Relaxed point defects in LiCo2Si2 (I4/mmm)

Each is one defect in a periodic cell, named by the atoms that it adds and removes. Nearby atoms may have rearranged, and its site needn't be the most stable one. Unless it was free, the lattice is the bulk crystal's, which may come from another functional.

One interstitial H atom (Co4HLi2Si4), relaxed in r2SCAN with the lattice free:
11
Lattice="-3.7782 3.7138 0 -0.0019 7.4257 0 -5.6672 5.5707 -4.7964" pbc="T T T"
Li -5.836 9.322 -4.691
Li -5.836 12.944 -4.691
Si -7.706 11.111 -3.546
Si -7.745 14.869 -3.546
Co -5.835 7.42 -2.386
Co -3.947 9.276 -2.371
Co -5.836 11.133 -2.351
Co -3.946 5.563 -2.279
Si -2.016 5.552 -1.15
Si -2.1 9.287 -1.15
H -3.946 5.563 -0.756
